Relaxed structures: amorphous Ti63Al24La13 oxide

A learned potential made each cell by melting and quenching, and DFT then relaxed it at 0 K.

A cell of the glass, with its volume free (Al9La5O67Ti23), relaxed in r2SCAN+rVV10:
104
Lattice="10.5779 0 0 0 10.5779 0 0 0 10.5779" pbc="T T T"
O 6.895 0.008 0.085
O 1.437 6.047 0.114
O 9.457 9.98 0.09
O 8.593 5.264 0.278
O 7.731 7.965 0.426
Ti 8.492 0.871 0.647
La 2.672 1.106 0.615
O 7.448 2.664 0.888
O 0.984 8.775 1.214
O 9.717 2.835 1.346
O 3.556 7.289 1.296
O 1.925 3.414 1.403
O 6.303 6.272 1.495
La 10.175 6.725 1.528
La 5.594 8.653 1.471
Ti 5.649 2.606 1.55
O 3.532 9.821 1.622
O 4.978 4.14 1.767
O 4.211 1.672 2.346
Ti 2.499 8.523 2.317
O 0.795 0.926 2.353
O 8.597 0.781 2.536
Al 8.304 2.736 2.568
Ti 0.61 2.794 2.727
O 0.067 4.781 2.824
O 7.894 4.368 3.131
La 3.13 4.943 3.148
O 1.674 6.88 3.085
Ti 6.813 5.842 3.212
O 5.951 10.18 3.232
O 6.629 2.089 3.317
O 10.011 8.333 3.447
Ti 10.507 10.32 3.566
O 8.647 6.417 3.84
O 6.642 7.767 3.775
O 9.58 2.763 3.904
Al 7.399 0.567 4.032
O 3.971 8.422 4.008
O 1.585 9.346 4.005
Ti 4.808 1.301 4.055
O 1.748 3.079 4.101
O 5.414 5.329 4.197
Ti 9.586 4.789 4.324
O 8.495 9.799 4.389
Ti 0.743 7.529 4.599
O 3.508 0.339 4.769
Ti 8.378 8.071 4.841
Ti 5.546 8.983 4.767
O 4.425 2.876 4.945
O 0.151 0.738 4.991
O 0.448 5.811 5.149
O 6.001 0.248 5.42
O 3.259 5.25 5.541
Al 2.875 9.299 5.458
Al 9.67 2.065 5.639
O 8.114 1.307 5.696
Ti 5.005 4.467 5.891
O 2.015 7.734 5.93
O 9.597 3.843 6.01
O 9.876 8.138 6.067
La 2.452 2.084 6.229
O 7.01 8.596 6.196
O 6.729 3.896 6.284
O 8.328 6.139 6.448
O 4.486 8.709 6.519
Ti 2.01 5.912 6.718
Ti 7.21 0.186 6.945
O 2.289 10.3 6.858
O 5.631 6.087 7.008
O 1.583 4.071 7.204
O 10.516 1.979 7.302
O 4.337 3.569 7.501
Ti 7.268 5.032 7.515
Ti 9.429 7.166 7.558
Ti 10.41 4.01 7.722
Ti 5.612 7.83 7.683
O 0.141 5.958 7.754
O 6.383 1.337 7.982
O 8.811 10.259 8.003
O 2.919 6.385 8.129
O 8.595 4.137 8.53
O 6.419 9.469 8.542
Al 2.537 9.914 8.502
Al 10.052 0.834 8.552
O 7.594 7.143 8.631
O 9.865 8.084 9.237
O 3.937 0.014 9.293
O 0.98 0.107 9.274
Ti 4.52 3.641 9.265
O 6.208 4.824 9.339
Al 5.641 0.514 9.36
O 2.106 8.476 9.431
O 2.765 2.826 9.475
O 4.939 7.521 9.487
Ti 8.071 8.998 9.528
O 0.194 3.792 9.625
O 9.103 1.784 9.696
Ti 3.17 6.921 9.949
O 3.639 5.034 10.14
Al 0.493 9.112 10.103
O 5.12 2.095 10.313
Al 9.051 3.527 10.312
Ti 1.842 4.255 10.343
Ti 7.094 6.121 10.373

A cell of the glass, with its volume free (Al8La4O62Ti22), relaxed in r2SCAN+rVV10:
96
Lattice="10.2487 0 0 0 10.2487 0 0 0 10.2487" pbc="T T T"
O 2.874 5.34 0.011
O 3.915 1.196 0.159
O 6.373 2.653 0.167
O 4.733 6.67 0.215
O 1.537 10.06 0.317
Al 4.528 2.9 0.541
Al 1.824 4.151 0.65
Ti 0.458 8.591 0.636
Ti 8.907 5.53 0.654
O 0.236 4.772 0.765
O 7.057 7.027 0.926
Ti 1.862 1.414 0.984
Ti 3.018 6.993 1.01
Al 8.987 0.99 1.201
O 9.532 7.149 1.343
O 9.206 9.539 1.387
Ti 4.601 10.002 1.401
O 2.887 3.07 1.589
O 0.215 1.788 1.735
O 7.95 4.365 1.727
O 6.338 9.396 1.844
O 5.156 4.054 1.873
O 3.951 8.407 1.933
Ti 8.073 8.121 2.058
Ti 6.753 3.141 2.231
O 7.866 1.548 2.417
O 2.745 0.57 2.54
O 5.299 1.386 2.499
O 1.256 8.34 2.484
O 2.708 6.075 2.618
La 5.517 6.16 2.896
O 7.746 6.764 3.405
Ti 6.575 0.263 3.493
O 0.011 5.7 3.583
O 7.968 9.24 3.583
Ti 1.387 6.845 3.72
Ti 1.735 9.795 3.748
La 3.607 2.538 3.953
O 6.87 3.518 4.041
La 9.393 2.382 4.136
O 1.366 3.284 4.179
O 0.095 0.153 4.265
O 4.622 4.792 4.631
O 2.544 8.335 4.596
O 5.249 9.991 4.707
Ti 8.881 6.126 4.841
O 9.943 7.777 4.802
O 7.555 0.893 5.025
O 2.63 0.496 5.248
Ti 8.898 9.234 5.255
O 9.367 4.323 5.521
O 1.901 5.897 5.463
Al 6.191 4.07 5.725
O 6.98 5.743 5.669
O 4.688 7.355 5.745
Ti 1.181 4.043 5.801
Al 3.797 9.093 5.769
O 5.214 2.378 5.884
Ti 3.717 5.661 6.023
O 7.442 8.522 6.123
Ti 6.121 0.738 6.382
O 2.893 3.688 6.396
O 0.646 2.257 6.48
Al 6.34 7.198 6.513
O 9.146 6.451 6.753
O 9.952 9.612 6.784
Ti 1.583 0.454 6.949
O 4.977 4.669 7.12
O 2.385 9.074 7.139
O 4.867 9.774 7.134
O 7.281 3.577 7.205
O 7.669 0.827 7.494
Al 4.184 2.892 7.475
Ti 8.744 4.777 7.525
O 0.512 4.573 7.682
La 0.928 7.239 7.684
O 3.019 1.379 7.815
O 3.148 6.26 7.795
O 5.507 1.669 8.172
O 5.878 6.849 8.219
Ti 0.428 2.721 8.371
Ti 8.952 9.966 8.436
O 0.361 0.867 8.505
Al 4.306 0.391 8.707
Ti 7.277 2.245 8.838
O 9 3.167 8.828
Ti 4.322 5.532 8.936
O 7.47 8.902 9.033
O 8.489 5.662 9.14
O 4.214 3.648 9.175
O 9.934 8.565 9.188
Ti 6.194 7.921 9.698
O 8.368 1.006 9.831
O 1.569 2.77 9.807
O 4.857 9.321 9.823
O 1.763 7.509 10.083

A cell of the glass, with its volume free (Al9La5O65Ti22), relaxed in r2SCAN+rVV10:
101
Lattice="10.6391 0 0 0 10.6391 0 0 0 10.6391" pbc="T T T"
Ti 6.86 6.081 0.016
Ti 4.646 1.049 0.184
O 6.186 10.422 0.283
O 6.369 4.225 0.575
O 5.166 6.731 0.684
Ti 1.899 0.481 0.821
O 10.397 8.011 0.822
Al 9.757 2.075 0.882
Al 4.697 4.131 1.142
O 8.035 8.952 1.056
O 4.507 2.404 1.376
O 3.592 10.591 1.356
O 7.359 6.355 1.834
O 9.341 0.682 1.852
La 9.713 5.967 1.932
O 1.782 1.849 1.999
Ti 9.629 9.473 1.959
Ti 6.662 9.843 2.15
O 0.996 9.889 2.082
O 10.1 3.224 2.181
Al 5.647 6.692 2.43
O 4.764 5.041 2.612
O 5.563 8.537 2.725
O 6.161 0.76 2.838
O 2.167 4.289 2.998
O 1.707 6.994 3.13
Ti 0.941 3.117 3.425
O 10.007 8.217 3.35
O 8.184 9.766 3.376
La 3.816 1.174 3.471
Ti 1.527 8.783 3.515
O 6.85 3.564 3.641
O 3.249 9.16 3.777
La 8.191 1.729 3.878
O 10.558 4.975 3.911
O 5.611 6.516 4.197
Ti 5.529 4.461 4.295
Ti 1.723 5.648 4.334
O 1.485 1.504 4.501
Al 8.58 8.364 4.497
O 8.432 6.517 4.722
Ti 4.96 8.804 4.723
O 4.332 3.179 4.995
O 6.839 8.533 5.121
O 1.017 9.319 5.245
O 4.887 10.498 5.187
O 1.526 3.859 5.409
O 3.237 5.86 5.445
O 9.713 0.643 5.536
Al 9.637 5.361 5.463
Al 6.788 6.725 5.465
O 9.38 3.49 5.632
O 0.456 6.54 5.772
O 7.167 0.913 5.912
Ti 0.906 0.582 5.979
O 6.374 4.965 5.96
O 9.187 8.768 6.15
Ti 3.074 4.007 6.282
O 4.587 7.948 6.359
Ti 0.257 8.161 6.678
Ti 8.35 10.535 6.703
O 2.678 0.245 6.898
Al 3.353 6.75 7.108
La 5.052 1.101 7.215
O 9.016 5.482 7.21
O 6.915 6.975 7.233
Ti 9.496 2.898 7.341
O 0.544 1.797 7.502
O 3.463 2.77 7.54
Al 7.253 5.098 7.476
O 2.166 8.058 7.491
O 0.38 9.936 7.554
O 2.648 5.198 7.741
O 7.689 3.332 7.888
O 8.907 1.109 8.001
Ti 5.768 8.149 7.998
O 6.985 9.773 8.044
Ti 2.611 9.71 8.255
O 10.451 7.478 8.473
O 4.394 9.701 8.535
O 10.419 3.91 8.626
O 4.431 6.921 8.606
Ti 10.499 0.414 8.935
Ti 9.943 5.694 8.949
O 6.473 5.08 9.046
La 2.047 3.452 9.319
O 5.691 1.974 9.467
Ti 6.998 3.233 9.709
O 6.785 7.828 9.655
O 1.368 9.844 9.81
O 9.252 10.043 9.773
O 3.051 1.24 9.932
Ti 7.491 9.521 9.938
Ti 0.903 7.77 10.113
O 0.683 5.824 10.209
Al 3.834 6.461 10.216
O 8.708 5.748 10.266
O 0.415 1.578 10.396
O 8.421 2.559 10.533
O 3.563 4.749 10.581
O 2.604 7.628 10.551

A cell of the glass, with its volume free (Al8La4O64Ti23), relaxed in r2SCAN+rVV10:
99
Lattice="10.5113 0 0 0 10.5113 0 0 0 10.5113" pbc="T T T"
O 9.273 1.576 0.134
O 1.637 10.288 0.147
Al 5.088 2.408 0.216
O 4.509 4.199 0.192
O 6.794 1.979 0.317
O 2.225 6.49 0.37
O 0.138 8.282 0.365
Ti 10.273 0.008 0.549
Ti 1.107 5.015 0.638
O 3.706 1.402 0.691
O 3.97 8.89 0.731
O 8.29 7.476 0.804
Ti 2.275 8.325 0.786
Ti 8.439 3.176 0.968
O 10.294 3.807 1.371
Ti 2.647 0.579 1.803
O 7.599 4.771 1.805
O 0.702 1.276 1.856
Al 4.022 4.32 1.907
Ti 9.563 7.909 1.949
O 9.411 9.839 2.003
O 5.111 2.918 2.204
O 2.274 4.357 2.17
O 1.677 9.238 2.38
Ti 1.06 2.929 2.618
O 4.87 5.66 2.571
O 0.238 6.528 2.56
O 6.614 0.382 2.938
O 8.082 2.586 2.868
O 3.827 10.223 2.978
O 2.636 1.989 3.24
Ti 6.294 2.169 3.342
Ti 7.581 4.717 3.638
O 3.124 7.474 3.647
O 8.953 7.884 3.724
O 5.819 8.247 3.765
La 9.419 0.648 3.937
O 0.031 2.864 4.023
Ti 4.721 6.736 3.997
Ti 5.37 10.056 3.956
Ti 2.347 9.11 4.168
O 9.208 5.001 4.395
O 6.815 6.193 4.36
Ti 10.489 6.538 4.397
O 6.47 3.638 4.601
O 1.16 0.095 4.709
O 5.071 1.453 4.66
Al 3.445 2.15 4.803
Ti 7.501 7.88 4.938
O 0.917 8.019 5.042
O 7.198 9.667 5.204
O 3.533 3.819 5.288
O 1.011 5.15 5.295
O 3.873 9.521 5.266
Al 10.189 3.896 5.508
O 7.919 1.655 5.583
O 4.303 6.305 5.819
O 9.267 7.217 6.056
O 2.937 1.315 6.301
O 0.077 2.368 6.394
Ti 2.712 5.043 6.388
O 9.588 10.084 6.375
Ti 1.115 0.839 6.516
Al 0.091 8.567 6.608
Ti 7.843 0.311 6.696
O 6.843 7.403 6.657
La 6.251 2.987 6.937
Ti 4.201 10.332 6.939
O 5.847 0.494 6.988
O 9.166 4.488 6.956
O 1.598 9.558 7.119
Ti 8.201 6.077 7.297
O 1.821 6.552 7.318
Ti 5.2 6.791 7.461
O 4.63 8.583 7.529
O 2.098 3.78 7.597
O 6.561 5.223 7.72
O 4.002 5.272 8.039
O 7.923 1.427 8.219
O 10.387 8.072 8.336
O 0.931 1.013 8.448
O 3.668 0.02 8.728
La 10.299 3.09 8.706
O 4.727 2.61 8.848
O 8.269 6.834 8.901
Ti 1.27 6.955 8.899
Al 1.945 10.099 8.851
Ti 3.389 3.843 8.993
O 2.406 8.395 9.336
O 5.315 7.231 9.355
Ti 4.782 9.063 9.524
O 0.188 5.554 9.623
Al 9.192 8.1 9.731
O 6.249 10.005 9.737
Al 7.638 0.69 9.846
O 8.894 9.851 9.817
O 8.283 4.021 9.925
O 1.887 3.675 10.166
La 6.694 5.775 10.435

A cell of the glass, with its volume free (Al9La5O65Ti22), relaxed in r2SCAN+rVV10:
101
Lattice="10.5427 0 0 0 10.5427 0 0 0 10.5427" pbc="T T T"
O 9.028 9.33 0.132
O 8.783 3.048 0.417
Ti 2.715 3.05 0.455
Ti 0.645 6.117 0.741
O 7.232 6.472 0.791
Ti 7.265 8.274 0.827
Al 2.168 0.388 0.901
O 5.578 3.992 1.127
O 2.238 4.758 1.129
O 10.117 7.407 1.34
Ti 3.965 8.04 1.38
O 5.675 8.74 1.433
O 3.318 1.717 1.499
Ti 9.855 9.337 1.78
O 3.138 9.693 1.824
O 10.252 4.887 1.904
Ti 6.267 5.361 1.94
O 2.141 7.258 2.036
O 6.468 0.878 2.078
O 0.922 10.347 2.055
Ti 9.269 3.365 2.183
O 4.477 6.228 2.208
O 9.363 0.642 2.276
O 8.192 8.945 2.502
O 7.831 4.605 2.711
Ti 2.781 5.529 2.823
O 0.405 2.578 2.866
Ti 7.787 0.551 3.234
La 4.576 0.281 3.42
O 6.691 6.846 3.372
Ti 1.929 8.874 3.376
La 9.136 6.578 3.481
O 8.083 2.361 3.596
O 2.85 3.782 3.601
O 4.119 8.418 3.58
O 0.122 8.574 3.563
Ti 0.275 0.903 3.75
O 1.2 5.826 3.936
O 5.712 4.351 4.052
Ti 5.112 7.008 4.17
O 1.829 0.031 4.282
Ti 0.78 3.913 4.286
O 9.579 4.221 4.38
Al 7.554 3.913 4.452
O 3.624 5.856 4.638
O 6.759 10.216 4.565
O 9.52 0.336 4.916
O 4.453 2.031 4.979
Ti 4.243 3.904 4.978
O 2.171 8.127 5.165
O 0.756 2.288 5.414
O 8.606 7.876 5.512
O 7.785 5.377 5.641
Al 7.108 8.856 5.643
Al 2.01 6.326 5.655
O 5.749 7.696 5.761
O 1.567 4.538 5.915
O 3.889 10.161 5.855
O 7.066 3.067 5.963
La 0.153 9.08 6.246
Ti 3.904 1.246 6.634
Al 3.357 8.63 6.603
O 0.556 6.727 6.72
O 3.355 3.187 6.793
O 5.121 4.819 6.833
La 8.14 1.378 6.889
Ti 8.633 6.514 6.945
O 3.37 6.783 6.929
Ti 1.383 3.005 7.007
Al 6.882 4.477 7.052
O 7.451 9.654 7.163
O 5.404 1.106 7.558
O 2.094 1.321 7.658
O 9.537 5.066 7.744
Ti 5.155 6.826 7.701
O 2.038 9.028 7.685
O 7.021 6.236 7.837
O 4.758 8.656 7.885
O 9.237 7.895 8.117
O 10.034 10.509 8.202
O 10.382 2.533 8.29
Ti 3.713 4.446 8.286
O 1.863 4.572 8.376
Al 0.556 5.887 8.355
O 7.542 3.531 8.515
Ti 5.803 10.069 8.73
Al 0.881 0.887 8.932
Ti 8.578 9.43 8.88
O 7.483 0.585 9.129
O 4.576 5.83 9.103
Ti 9.267 3.736 9.227
Al 2.104 8.531 9.342
O 3.93 3.171 9.606
O 1.161 7.054 9.597
O 6.879 8.644 9.561
O 10.37 5.059 9.95
O 4.913 0.23 10.016
O 1.566 10.083 9.999
O 3.533 8.078 10.249
O 1.394 1.922 10.42
La 6.254 2.135 10.517

A cell of the glass, with its volume free (Al9La5O67Ti23), relaxed in r2SCAN+rVV10:
104
Lattice="10.8835 0 0 0 10.8835 0 0 0 10.8835" pbc="T T T"
O 7.527 9.628 0.306
Al 7.458 6.103 0.5
O 2.187 10.635 0.523
O 5.1 0.38 0.655
O 4.854 8.401 0.701
La 1.43 6.295 0.853
O 9.962 9.551 0.873
Ti 9.45 3.619 1.035
Al 5.914 9.805 0.971
O 10.734 2.008 1.116
O 4.707 3.097 1.066
O 7.846 4.465 1.085
Ti 0.864 9.656 1.359
Ti 1.7 2.62 1.612
Ti 4.292 4.749 1.64
O 8.264 7.258 1.641
O 2.415 4.302 1.7
O 10.603 4.8 1.725
O 5.883 5.981 1.651
O 3.113 1.523 1.983
Ti 8.396 8.959 2.011
O 3.382 6.528 2.322
O 1.191 8.227 2.414
O 8.554 0.425 2.536
O 6.591 9.302 2.557
Ti 4.802 7.442 2.667
Ti 10.172 1.255 2.795
O 6.617 2.378 2.756
O 0.692 10.88 2.818
Ti 4.73 2.173 2.917
O 9.224 3.099 2.879
O 4.726 4.029 3.307
O 0.894 2.733 3.373
La 7.11 4.627 3.466
O 9.663 8.912 3.477
O 4.321 9.024 3.524
Ti 10.689 4.317 3.761
O 0.721 5.922 3.807
O 5.537 0.541 3.875
Ti 7.435 1.233 3.942
Ti 0.336 7.681 4.061
O 5.301 6.55 4.251
Al 5.944 9.636 4.288
O 3.441 1.974 4.394
La 2.686 10.478 4.453
O 9.561 1.285 4.628
O 9.257 5.007 4.72
O 7.244 8.041 4.666
Ti 8.734 8.971 5.088
O 7.438 10.478 5.052
O 1.346 8.541 5.205
O 7.349 2.624 5.266
Ti 2.37 2.938 5.501
O 9.861 7.424 5.474
O 0.397 3.556 5.615
O 3.049 4.528 5.622
O 7.012 5.323 5.811
Ti 5.977 6.986 5.88
O 5.277 8.937 5.921
O 1.195 0.998 6.036
Ti 10.52 1.924 6
Ti 8.878 5.933 6.371
O 9.532 9.835 6.503
Ti 7.119 3.551 6.819
O 2.984 10.226 6.819
O 5.258 3.773 7.043
O 3.153 2.151 7.08
Al 3.912 4.969 7.106
O 7.679 7.269 7.124
O 4.759 6.521 7.167
O 5.365 0.37 7.323
O 9.395 1.854 7.394
La 0.175 8.437 7.444
Ti 4.604 9.6 7.496
La 7.724 0.067 7.617
O 8.591 4.474 7.608
Al 2.069 0.792 7.717
O 10.274 6.218 7.661
Ti 4.888 2.101 7.949
O 6.864 2.229 8.023
O 2.909 4.548 8.402
O 0.879 2.208 8.496
O 6.162 9.052 8.579
O 1.051 10.35 8.584
Al 7.447 7.845 8.782
Al 10.077 1.911 9.047
O 3.592 8.578 8.999
O 8.946 8.751 9.014
Ti 9.822 5.062 9.109
O 3.318 0.516 9.179
Al 1.777 3.614 9.245
O 9.216 0.53 9.608
O 4.811 2.522 9.636
O 0.663 4.909 9.814
Ti 2.311 9.775 9.778
O 9.504 3.309 9.962
O 6.552 6.815 9.963
Ti 4.705 7.386 10.04
O 8.946 6.073 10.21
Al 9.027 9.89 10.324
O 1.253 8.455 10.584
O 2.237 2.626 10.662
O 3.778 6.064 10.675
Ti 3.867 1.512 10.844
